Relaxed surfaces of Bi3S4Br (C2/m)

Miller indices refer to the conventional cell with roughly a = 14.2 Å, b = 4.0 Å, c = 10.0 Å, beta = 121.4°. A slab's termination, or an adsorbate's site, needn't be the most stable one. Unless it was free, the lattice is the bulk crystal's, which may come from another functional.

A (100) slab (6 Bi, 2 Br and 8 S atoms), relaxed in r2SCAN with the first 6 atoms held:
16
Lattice="4.0775 0 0 0 10.354 0 0 0 25.6148" pbc="T T F"
S 2.039 10.182 10.465
Bi 2.039 4.634 10.76
S 0 3.212 11.824
S 2.039 5.836 13.791
Bi 0 4.414 14.855
S 0 9.22 15.149
S 0 10.271 7.228
Bi 2.039 8.884 8.304
S 2.039 3.268 8.567
Bi 0 1.562 9.484
Br 0 6.733 9.535
Br 2.039 2.316 16.08
Bi 2.039 7.487 16.131
S 0 5.781 17.048
Bi 0 0.164 17.311
S 2.039 9.131 18.387
